Relaxed structures from a DFT study of an O vacancy near the interface of amorphous HfO2 on amorphous In3GaZn2O8

They can include metastable forms and reference structures, such as a clean host or a free molecule. Learned potentials proposed many of the starting structures, and made any amorphous part.

A reaction's end (Ga10H2Hf40In30O159Zn20, charge +2), relaxed in r2SCAN:
261
Lattice="11 0 0 0 11 0 0 0 26.6804" pbc="T T T"
O 4.341 5.734 0.335
In 1.729 9.257 0.286
O 5.087 10.989 0.515
O 3.478 8.254 0.733
Ga 0.837 4.077 0.751
O 10.512 5.388 0.903
In 9.628 1.822 0.955
Zn 5.067 1.862 1.071
O 0.41 7.776 1.131
O 6.992 5.287 1.428
Zn 6.907 7.383 1.437
O 7.436 9.645 1.486
O 8.857 7.33 1.582
In 9.629 9.379 1.805
O 0.571 2.609 1.912
O 0.714 10.196 1.934
In 1.867 0.949 2.026
O 1.935 5.029 2.013
In 4.86 9.493 1.971
In 3.659 6.487 2.119
Zn 7.227 0.396 2.291
In 8.878 5.254 2.32
O 3.563 2.159 2.4
Ga 0.736 6.448 2.413
O 9.244 0.397 2.485
O 6.401 2.245 2.521
Zn 5.921 4.099 2.466
O 9.129 3.191 2.752
O 5.386 7.594 2.773
O 3.138 10.404 2.961
Zn 3.017 3.777 3.318
O 2.123 7.318 3.311
O 4.59 5 3.482
O 5.801 10.681 3.553
O 10.515 5.879 3.668
Zn 4.291 0.878 3.789
In 1.57 9.228 3.75
Zn 7.756 2.401 3.947
O 10.286 9.069 3.906
In 10.972 3.411 3.964
O 0.699 1.287 4.237
O 7.893 5.613 4.222
In 9.975 0.116 4.517
In 5.772 6.556 4.659
In 9.247 7.356 4.67
O 1.85 3.851 4.848
O 8.028 0.66 4.939
O 7.286 8.061 4.92
In 6.657 9.921 5.333
O 3.527 1.393 5.433
O 7.046 3.064 5.647
O 9.777 3.632 5.644
O 3.863 6.866 5.745
Ga 8.075 4.627 5.825
O 1.882 9.178 5.819
In 1.555 1.355 6.187
In 2.613 5.226 6.227
O 6.298 5.446 6.338
O 4.753 9.707 6.35
O 10.723 0.085 6.519
O 9.896 7.96 6.548
Ga 3.409 8.427 6.579
Ga 4.257 0.433 6.826
Zn 5.481 3.552 6.819
In 7.644 1.425 6.928
Zn 0.311 9.202 6.952
O 7.486 10.354 7.218
O 5.581 1.545 7.409
O 8.786 5.338 7.419
O 0.986 5.528 7.442
O 3.806 4.15 7.497
In 10.52 3.989 7.67
O 2.725 0.4 7.822
O 0.839 2.317 7.938
Ga 9.114 7.083 7.913
O 9.059 2.304 8.107
Zn 6.456 6.003 8.131
O 2.99 8.097 8.403
In 10.333 0.581 8.563
O 7.522 7.572 8.745
O 6.371 4.025 8.786
O 0.532 9.74 8.863
Zn 1.334 6.602 8.995
In 7.049 9.706 9.108
O 10.35 7.005 9.28
Zn 5.414 1.275 9.395
Zn 2.114 2.054 9.368
In 2.642 9.976 9.398
In 4.375 4.403 9.529
O 4.912 10.357 9.616
O 5.331 6.371 9.744
O 9.091 10.016 9.749
O 7.271 1.135 9.768
In 8.013 3.294 9.79
O 10.01 4.231 9.816
O 4 2.409 9.899
O 2.691 5.571 10.164
Ga 10.527 8.763 10.246
In 3.684 7.388 10.444
O 10.419 1.226 10.524
O 2.291 0.493 10.732
O 1.309 7.829 10.683
Ga 9.775 5.89 10.8
In 6.993 7.072 10.984
O 1.672 2.982 11.192
O 7.968 5.245 11.208
O 6.634 9.109 11.155
In 8.553 0.533 11.291
O 9.143 7.636 11.348
In 10.621 3.039 11.635
O 3.488 9.075 11.586
Ga 5.101 10.078 11.582
Zn 0.746 0.358 11.833
O 8.472 2.684 11.842
In 3.557 1.895 11.932
O 10.873 9.63 12.031
O 4.144 4.026 12.105
In 2.11 4.806 12.072
O 10.885 5.218 12.169
O 5.423 0.855 12.268
O 5.417 6.77 12.506
In 1.444 8.292 12.728
Zn 8.088 4.255 12.922
In 9.196 8.764 13.109
O 8.118 10.667 13.105
O 10.81 1.466 13.152
Ga 5.099 5.117 13.173
O 2.274 6.416 13.432
O 2.624 0.954 13.568
H 6.482 4.243 13.636
O 5.192 9.793 13.65
O 1.238 3.846 13.924
O 10.756 7.527 13.899
Zn 5.891 8.014 13.949
Hf 6.347 0.379 14.192
O 7.761 7.756 14.16
Hf 0.131 5.611 14.343
Zn 3.377 10.33 14.324
O 9.228 4.632 14.396
O 2.31 8.719 14.649
Zn 9.751 0.678 14.674
Hf 1.189 1.984 14.675
O 4.4 5.222 14.895
O 5.219 1.971 15.079
O 8.018 0.602 15.412
Hf 3.117 6.957 15.355
O 0.437 10.874 15.358
Zn 8.519 6.88 15.624
O 10.452 2.385 15.675
O 4.994 7.796 15.704
Hf 5.657 3.831 15.842
O 1.584 5.78 15.938
H 6.027 6.383 16.055
O 5.769 10.725 16.104
O 2.482 2.351 16.22
O 10.107 5.97 16.208
O 7.454 3.007 16.344
O 6.651 5.666 16.339
O 3.073 10.688 16.273
Hf 9.339 3.882 16.375
Hf 1.318 9.726 16.694
Hf 4.269 1.145 16.861
O 7.66 7.938 17.093
Hf 5.816 8.967 17.211
Hf 7.785 1.027 17.337
O 2.461 7.84 17.253
O 4.582 3.488 17.377
O 10.76 8.309 17.388
O 0.13 4.135 17.602
Hf 0.677 6.448 17.69
O 9.444 10.76 17.684
Hf 2.013 3.344 17.894
O 8.595 4.796 18.069
O 9.214 2.189 18.217
O 5.929 1.336 18.257
Hf 7.094 6.088 18.446
Hf 9.033 8.873 18.377
O 5.307 7.439 18.451
O 4.484 9.963 18.49
O 7.197 10.075 18.492
O 1.262 10.709 18.461
O 3.354 1.881 18.654
O 2.185 5.181 18.756
O 0.895 2.183 19.126
Hf 10.479 0.627 19.239
O 5.966 4.831 19.338
Hf 10.031 3.756 19.427
Hf 3.609 8.195 19.414
Hf 5.226 3.017 19.484
O 10.668 5.911 19.496
O 8.33 7.268 19.558
O 1.493 7.745 19.732
O 10.017 9.544 20.005
Hf 5.896 10.738 20.046
Hf 2.483 0.718 20.11
O 6.826 2.437 20.494
O 8.617 4.574 20.628
O 4.508 1.073 20.721
O 9.8 2.01 20.685
Hf 1.527 5.808 20.662
O 3.628 6.617 20.673
O 2.701 9.753 20.735
O 5.061 9.076 20.89
O 0.614 0.232 21.009
O 4.275 3.713 21.147
O 0.42 4.048 21.051
Hf 9.302 6.365 21.181
Hf 0.697 9.108 21.208
O 7.329 10.65 21.381
O 2.28 1.97 21.726
O 0.114 7.014 21.881
Hf 7.517 3.492 21.993
Hf 0.284 2.177 22.104
O 8.046 7.62 22.129
Hf 4.402 5.516 22.239
O 6.415 5.199 22.394
O 2.26 5.649 22.543
Hf 3.906 9.149 22.616
Hf 4.145 2.172 22.671
Hf 8.203 9.541 22.691
O 1.968 8.587 22.825
O 10.222 9.414 22.798
O 8.865 5.334 23.043
O 4.189 0.052 23.114
O 6.202 2.371 23.229
O 8.927 2.61 23.262
O 4.816 7.381 23.268
O 4.04 4.066 23.632
O 0.59 0.692 23.728
O 0.452 3.272 23.824
Hf 7.262 6.585 23.818
Hf 1.363 6.885 23.846
O 7.264 8.652 24.282
O 8.621 10.926 24.26
O 3.217 1.849 24.569
Hf 9.735 4.216 24.556
Hf 7.528 1.706 24.676
Hf 10.514 10.252 24.706
O 6.135 0.199 24.919
O 10.939 5.919 24.898
O 3.763 9.204 24.855
O 5.76 5.8 25.009
O 2.814 6.311 25.054
O 0.596 8.508 25.25
Hf 4.13 0.127 25.272
Hf 1.178 1.895 25.28
O 8.039 3.515 25.469
O 8.43 6.243 25.471
Hf 3.86 4.311 25.607
Hf 4.495 7.385 25.611
Hf 7.279 9.898 26.095
O 10.857 0.556 26.217
O 10.595 3.115 26.196
O 9.29 9.146 26.219
O 5.297 3.135 26.344
O 2.166 3.515 26.288
Zn 6.752 4.669 26.309
Hf 10.039 7.118 26.357
O 2.395 0.31 26.519
O 7.932 0.967 26.639
O 6.048 8.287 26.579

A reaction's end (Ga10H2Hf40In30O159Zn20, charge +2), relaxed in r2SCAN:
261
Lattice="11 0 0 0 11 0 0 0 26.6804" pbc="T T T"
O 4.332 5.724 0.343
In 1.721 9.248 0.278
O 5.067 10.994 0.526
O 3.464 8.245 0.742
Ga 0.836 4.074 0.751
O 10.511 5.387 0.916
In 9.624 1.823 0.952
Zn 5.051 1.87 1.061
O 0.4 7.777 1.141
O 6.974 5.29 1.437
Zn 6.903 7.387 1.436
O 7.428 9.628 1.484
O 8.852 7.325 1.611
In 9.62 9.38 1.802
O 0.562 2.609 1.915
O 0.705 10.198 1.927
In 1.862 0.946 2.013
O 1.926 5.019 2.028
In 4.851 9.487 1.966
In 3.647 6.483 2.124
Zn 7.216 0.408 2.232
In 8.863 5.247 2.317
O 3.548 2.164 2.385
Ga 0.722 6.441 2.414
O 9.232 0.396 2.484
O 6.371 2.246 2.532
Zn 5.901 4.101 2.465
O 9.109 3.185 2.744
O 5.376 7.59 2.777
O 3.135 10.406 2.958
Zn 3.002 3.768 3.323
O 2.108 7.308 3.322
O 4.572 4.995 3.495
O 5.807 10.684 3.532
O 10.508 5.86 3.674
In 1.559 9.228 3.727
Zn 4.306 0.888 3.757
Zn 7.738 2.39 3.944
In 10.957 3.416 3.944
O 10.28 9.071 3.902
O 0.689 1.29 4.221
O 7.878 5.61 4.222
In 9.97 0.118 4.509
In 5.773 6.553 4.652
In 9.242 7.354 4.651
O 8.026 0.663 4.945
O 1.839 3.812 4.87
O 7.283 8.056 4.927
In 6.659 9.923 5.305
O 3.542 1.423 5.399
O 7.028 3.064 5.649
O 9.757 3.622 5.624
O 3.864 6.87 5.735
Ga 8.055 4.626 5.821
O 1.872 9.191 5.796
In 1.562 1.415 6.149
In 2.624 5.223 6.207
O 6.282 5.456 6.349
O 4.745 9.726 6.321
O 10.736 0.09 6.507
O 9.877 7.975 6.535
Ga 3.404 8.446 6.526
Ga 4.263 0.458 6.785
Zn 5.466 3.562 6.821
In 7.629 1.418 6.927
Zn 0.308 9.202 6.936
O 7.463 10.346 7.205
O 5.571 1.558 7.416
O 8.78 5.34 7.407
O 0.959 5.548 7.364
O 3.793 4.161 7.513
In 10.52 3.989 7.621
O 2.735 0.46 7.793
O 0.842 2.33 7.924
Ga 9.071 7.097 7.883
O 9.063 2.303 8.086
Zn 6.42 6.013 8.15
O 2.97 8.141 8.35
In 10.34 0.571 8.533
O 7.489 7.567 8.742
O 6.351 4.049 8.778
Zn 1.269 6.571 8.936
O 0.552 9.733 8.86
In 7.031 9.698 9.092
O 10.318 7.028 9.248
Zn 2.146 2.067 9.338
In 2.659 10.04 9.343
Zn 5.403 1.268 9.4
In 4.374 4.413 9.557
O 4.888 10.355 9.618
O 7.271 1.124 9.715
In 8.014 3.307 9.728
O 9.092 9.987 9.718
O 10.05 4.237 9.764
O 5.301 6.387 9.818
O 4.02 2.426 9.933
O 2.64 5.549 10.083
Ga 10.534 8.767 10.242
In 3.587 7.416 10.307
O 10.423 1.155 10.504
O 2.32 0.503 10.735
Ga 9.781 5.909 10.74
O 1.286 7.746 10.672
In 6.99 7.092 11.023
O 1.667 2.975 11.145
O 7.986 5.251 11.091
O 6.628 9.134 11.142
In 8.524 0.506 11.247
O 9.155 7.639 11.374
In 10.621 2.98 11.522
O 3.491 9.035 11.581
Ga 5.09 10.084 11.601
O 8.47 2.689 11.766
Zn 0.786 0.356 11.851
In 3.567 1.94 11.963
In 1.977 4.832 11.98
O 10.952 9.609 12.036
O 4.084 4.103 12.147
O 10.796 5.167 12.167
O 5.429 0.879 12.259
O 5.761 6.679 12.724
In 1.573 8.283 12.69
Zn 8.34 4.336 12.757
O 10.837 1.505 13.122
In 9.309 8.779 13.137
O 8.161 10.708 13.083
Ga 4.458 5.538 13.199
O 2.765 6.474 13.217
H 6.186 3.568 13.405
O 2.61 0.988 13.577
H 6.521 4.214 13.622
O 5.195 9.825 13.647
O 10.912 7.424 13.798
O 1.259 3.944 13.903
Zn 5.995 8.074 14.045
Hf 6.372 0.395 14.218
O 7.875 7.979 14.29
O 9.053 4.726 14.415
Hf 0.005 5.554 14.41
Zn 3.389 10.367 14.364
Zn 9.744 0.75 14.636
Hf 1.176 2.055 14.678
O 2.288 8.736 14.66
O 4.403 5.298 15.025
O 5.251 2.018 15.059
O 8.056 0.506 15.42
O 0.448 10.988 15.39
Hf 3.144 7.074 15.493
O 10.403 2.535 15.573
Zn 8.304 6.731 15.61
O 4.941 7.983 15.695
Hf 5.696 3.922 15.902
O 1.518 5.893 15.859
O 5.791 10.772 16.137
O 2.466 2.402 16.217
O 10.021 5.948 16.248
O 3.075 10.726 16.295
O 7.432 2.855 16.381
O 6.933 5.453 16.365
Hf 9.199 3.895 16.456
Hf 1.297 9.778 16.703
Hf 4.305 1.192 16.85
O 7.628 7.926 17.12
Hf 5.821 8.961 17.239
Hf 7.785 0.963 17.343
O 2.495 7.87 17.304
O 4.605 3.473 17.396
O 10.788 8.296 17.378
O 0.127 4.123 17.598
Hf 0.633 6.411 17.682
O 9.477 10.711 17.678
Hf 2 3.332 17.921
O 9.24 2.132 18.214
O 8.626 4.702 18.224
O 5.923 1.311 18.292
Hf 7.076 6.059 18.368
O 5.288 7.412 18.44
Hf 9.038 8.832 18.363
O 4.491 9.94 18.526
O 7.219 10.072 18.516
O 1.269 10.696 18.479
O 3.354 1.87 18.653
O 2.18 5.195 18.721
O 0.89 2.155 19.136
Hf 10.471 0.588 19.255
O 5.976 4.819 19.328
Hf 3.607 8.182 19.421
Hf 5.237 3.007 19.495
Hf 10.05 3.708 19.452
O 10.677 5.89 19.51
O 8.338 7.213 19.527
O 1.493 7.739 19.755
O 10.01 9.51 20.01
Hf 2.494 0.698 20.111
Hf 5.896 10.727 20.058
O 6.831 2.436 20.515
O 4.511 1.064 20.733
O 9.81 1.968 20.704
O 8.698 4.518 20.732
Hf 1.528 5.799 20.662
O 3.626 6.591 20.67
O 2.708 9.737 20.75
O 5.07 9.06 20.914
O 0.625 0.204 21.016
O 0.477 4.011 21.047
O 4.277 3.704 21.154
Hf 9.289 6.358 21.173
Hf 0.697 9.09 21.216
O 7.331 10.659 21.394
O 2.289 1.943 21.73
O 0.102 6.992 21.89
Hf 7.499 3.488 22.017
Hf 0.302 2.156 22.104
O 8.028 7.619 22.12
Hf 4.396 5.51 22.244
O 6.408 5.202 22.397
O 2.256 5.646 22.549
Hf 3.9 9.143 22.622
Hf 4.143 2.161 22.677
Hf 8.2 9.534 22.691
O 1.961 8.573 22.835
O 10.216 9.406 22.808
O 4.189 0.043 23.127
O 8.851 5.359 23.094
O 6.189 2.362 23.26
O 8.905 2.608 23.287
O 4.803 7.375 23.284
O 4.029 4.059 23.634
O 0.595 0.678 23.736
O 0.444 3.257 23.825
Hf 7.255 6.587 23.824
Hf 1.349 6.872 23.848
O 7.263 8.648 24.286
O 8.611 10.921 24.276
O 3.214 1.843 24.576
Hf 9.73 4.2 24.557
Hf 7.514 1.704 24.698
Hf 10.506 10.247 24.709
O 6.128 0.187 24.934
O 10.925 5.91 24.912
O 3.745 9.197 24.869
O 5.747 5.789 25.011
O 2.799 6.301 25.064
Hf 4.123 0.119 25.278
Hf 1.175 1.889 25.285
O 0.585 8.5 25.254
O 8.05 3.504 25.506
O 8.398 6.263 25.513
Hf 3.861 4.302 25.608
Hf 4.479 7.374 25.611
Hf 7.276 9.881 26.09
O 10.844 0.558 26.22
O 10.601 3.116 26.202
O 9.287 9.14 26.228
O 5.307 3.129 26.333
O 2.17 3.506 26.297
Zn 6.759 4.68 26.309
Hf 10.03 7.11 26.363
O 2.382 0.305 26.52
O 6.031 8.283 26.579
O 7.912 0.956 26.669

A reaction's end (Ga10H2Hf40In30O159Zn20, charge +2), relaxed in r2SCAN:
261
Lattice="11 0 0 0 11 0 0 0 26.6804" pbc="T T T"
O 4.351 5.764 0.335
In 1.727 9.27 0.277
O 5.097 0.01 0.505
Ga 0.834 4.101 0.743
O 3.478 8.276 0.726
O 10.505 5.407 0.903
In 9.631 1.846 0.952
Zn 5.089 1.879 1.08
O 0.408 7.797 1.132
O 7.007 5.304 1.423
Zn 6.908 7.392 1.428
O 7.421 9.676 1.49
O 8.855 7.353 1.588
In 9.619 9.395 1.798
O 0.587 2.624 1.905
O 0.702 10.225 1.908
In 1.882 0.966 1.99
O 1.945 5.064 1.977
In 4.87 9.512 1.959
In 3.662 6.517 2.123
Zn 7.232 0.416 2.326
In 8.887 5.265 2.329
O 3.58 2.165 2.403
Ga 0.737 6.464 2.41
O 9.247 0.412 2.469
O 6.43 2.269 2.51
Zn 5.934 4.116 2.452
O 9.151 3.201 2.746
O 5.392 7.615 2.764
O 3.135 10.418 2.923
Zn 3.029 3.804 3.271
O 2.119 7.343 3.305
O 4.606 5.018 3.462
O 5.778 10.704 3.55
O 10.515 5.903 3.663
In 1.55 9.256 3.704
Zn 4.25 0.873 3.813
Zn 7.771 2.441 3.947
O 10.275 9.076 3.892
In 0 3.385 3.968
O 0.7 1.267 4.248
O 7.897 5.599 4.232
In 9.96 0.116 4.498
In 5.78 6.557 4.652
In 9.251 7.359 4.664
O 1.863 3.919 4.776
O 8.011 0.666 4.9
O 7.295 8.064 4.883
In 6.642 9.912 5.302
O 3.5 1.329 5.478
O 9.784 3.61 5.628
O 7.052 3.07 5.656
O 3.849 6.88 5.676
Ga 8.087 4.627 5.843
O 1.877 9.294 5.763
In 1.544 1.139 6.21
In 2.619 5.233 6.195
O 6.317 5.472 6.349
O 4.765 9.675 6.347
O 10.674 0.001 6.504
Ga 3.372 8.436 6.519
O 9.927 7.882 6.558
Zn 5.491 3.547 6.822
Ga 4.264 0.385 6.87
In 7.647 1.395 6.894
Zn 0.333 9.135 6.951
O 7.508 10.322 7.171
O 5.59 1.526 7.389
O 3.819 4.171 7.474
O 8.816 5.259 7.455
O 1.017 5.481 7.454
In 10.582 3.927 7.635
O 2.754 0.295 7.901
O 0.841 2.206 7.917
Ga 9.168 6.996 7.934
O 9.081 2.251 8.07
Zn 6.386 6.015 8.148
O 2.87 8.054 8.267
In 10.324 0.512 8.545
O 7.552 7.519 8.734
O 6.342 4.017 8.77
Zn 1.484 6.682 8.925
O 0.526 9.704 8.852
In 7.039 9.647 9.043
Zn 2.167 1.895 9.31
O 10.422 6.934 9.298
Zn 5.429 1.263 9.373
In 4.341 4.412 9.508
In 2.673 9.776 9.491
O 4.994 10.33 9.589
O 7.292 1.087 9.711
In 8.01 3.244 9.698
O 9.081 9.918 9.716
O 10.026 4.149 9.787
O 5.295 6.397 9.796
O 4.016 2.392 9.88
O 2.691 5.616 10.181
Ga 10.542 8.712 10.222
O 10.404 1.086 10.53
O 2.322 0.403 10.747
O 1.353 7.944 10.699
Ga 9.791 5.788 10.784
In 7.032 7.049 10.926
In 3.782 7.191 11.044
O 1.67 2.914 11.111
O 7.949 5.173 11.098
In 8.508 0.393 11.245
O 6.732 9.113 11.18
O 9.167 7.532 11.336
In 10.611 2.932 11.517
Ga 5.193 10.101 11.548
O 3.593 9.133 11.588
Zn 0.763 0.283 11.821
O 8.456 2.564 11.774
In 3.55 1.882 11.904
In 2.069 4.756 12
O 4.138 4.035 12.051
O 10.807 9.592 12.111
O 10.868 5.062 12.188
O 5.47 0.875 12.263
O 5.476 6.756 12.515
Zn 7.787 4.051 12.711
In 1.306 8.182 12.772
O 10.847 1.475 13.143
O 2.711 6.56 13.133
In 9.184 8.601 13.115
O 8.219 10.603 13.145
Ga 4.971 5.131 13.207
O 2.636 1.019 13.593
H 6.34 4.148 13.604
O 5.257 9.837 13.69
O 1.523 3.886 13.843
O 10.736 7.254 13.868
H 8.426 5.807 13.955
Zn 5.89 8.018 14.003
O 8.816 4.92 14.129
O 7.742 7.556 14.112
Hf 6.349 0.457 14.22
Zn 3.379 10.33 14.275
Zn 9.713 0.476 14.401
Hf 0.014 5.246 14.399
O 2.177 8.785 14.614
Hf 1.181 2.051 14.654
O 4.408 5.312 14.951
O 5.209 2.041 15.089
O 10.516 3.279 15.249
Hf 3.072 7.027 15.305
O 8.085 0.665 15.362
O 0.373 0.121 15.46
O 4.842 7.986 15.67
O 1.506 5.812 15.808
Zn 8.375 6.902 15.769
Hf 5.694 3.959 15.892
O 2.409 2.374 16.25
O 9.968 5.908 16.207
O 3.088 10.713 16.243
O 5.845 10.828 16.152
O 7.392 2.895 16.39
O 6.975 5.464 16.409
Hf 9.114 3.97 16.578
Hf 1.31 9.778 16.677
Hf 4.266 1.219 16.844
O 7.574 8.039 17.087
O 2.349 7.866 17.159
Hf 5.729 9.007 17.202
Hf 7.757 0.995 17.301
O 4.555 3.54 17.378
O 10.698 8.32 17.354
Hf 0.629 6.447 17.62
O 0.129 4.179 17.651
O 9.419 10.771 17.699
Hf 2.019 3.395 17.917
O 9.295 2.236 18.05
O 5.905 1.36 18.274
O 8.618 4.797 18.311
Hf 7.011 6.122 18.392
O 5.263 7.46 18.438
Hf 9 8.889 18.4
O 4.444 9.991 18.51
O 7.167 10.101 18.514
O 1.277 10.707 18.451
O 3.362 1.923 18.658
O 2.184 5.273 18.704
O 0.916 2.185 19.116
Hf 10.497 0.636 19.214
O 5.955 4.859 19.34
Hf 5.22 3.038 19.487
Hf 10.081 3.769 19.471
O 10.689 5.971 19.508
O 8.298 7.268 19.523
Hf 3.623 8.241 19.489
O 1.531 7.817 19.767
O 10.017 9.556 20.003
Hf 2.494 0.751 20.113
Hf 5.893 10.772 20.05
O 6.841 2.478 20.478
O 9.808 2.004 20.634
Hf 1.535 5.859 20.646
O 4.511 1.115 20.727
O 3.642 6.623 20.681
O 8.734 4.556 20.769
O 2.712 9.806 20.783
O 5.058 9.094 20.902
O 0.614 0.253 20.991
O 0.497 4.048 21.027
O 4.284 3.741 21.16
Hf 9.293 6.413 21.173
Hf 0.703 9.141 21.227
O 7.316 10.697 21.389
O 2.279 1.98 21.734
O 0.109 7.043 21.883
Hf 7.486 3.524 21.998
Hf 0.282 2.185 22.098
O 8.022 7.667 22.107
Hf 4.399 5.545 22.266
O 6.416 5.243 22.388
O 2.254 5.685 22.539
Hf 3.901 9.186 22.647
Hf 4.142 2.199 22.68
Hf 8.2 9.578 22.687
O 1.966 8.612 22.842
O 10.219 9.441 22.798
O 4.201 0.085 23.122
O 8.871 5.433 23.096
O 6.193 2.393 23.236
O 8.928 2.649 23.235
O 4.816 7.417 23.279
O 4.031 4.089 23.643
O 0.588 0.715 23.716
O 0.453 3.293 23.807
Hf 7.263 6.633 23.825
Hf 1.352 6.904 23.851
O 8.631 10.967 24.247
O 7.274 8.695 24.28
Hf 9.739 4.24 24.539
O 3.215 1.872 24.57
Hf 7.534 1.73 24.672
Hf 10.51 10.277 24.709
O 6.141 0.228 24.915
O 10.934 5.938 24.913
O 3.761 9.237 24.862
O 5.753 5.82 24.997
O 2.811 6.337 25.053
O 0.589 8.532 25.247
Hf 4.136 0.159 25.279
Hf 1.179 1.922 25.272
O 8.042 3.548 25.448
O 8.397 6.302 25.509
Hf 3.867 4.335 25.62
Hf 4.493 7.408 25.614
Hf 7.275 9.932 26.102
O 10.861 0.587 26.207
O 10.597 3.141 26.187
O 9.286 9.181 26.222
O 2.168 3.535 26.282
Zn 6.768 4.707 26.298
O 5.302 3.158 26.351
Hf 10.028 7.138 26.366
O 2.396 0.333 26.513
O 7.939 0.998 26.626
O 6.051 8.309 26.571
